Relaxed surfaces of Bi3Te2Se2 (R-3m)

Miller indices refer to the conventional cell with roughly a = 4.4 Å, c = 39.4 Å. A slab's termination, or an adsorbate's site, needn't be the most stable one. Unless it was free, the lattice is the bulk crystal's, which may come from another functional.

A (0001) slab (3 Bi, 2 Se and 2 Te atoms), relaxed in r2SCAN+rVV10:
7
Lattice="4.449 0 0 -2.2245 3.8529 0 0 0 24.4922" pbc="T T F"
Te 0 0 7.207
Bi 0 2.569 8.828
Se 2.224 1.284 10.695
Bi 0 0 12.246
Se 0 2.569 13.797
Bi 2.224 1.284 15.664
Te 0 0 17.285
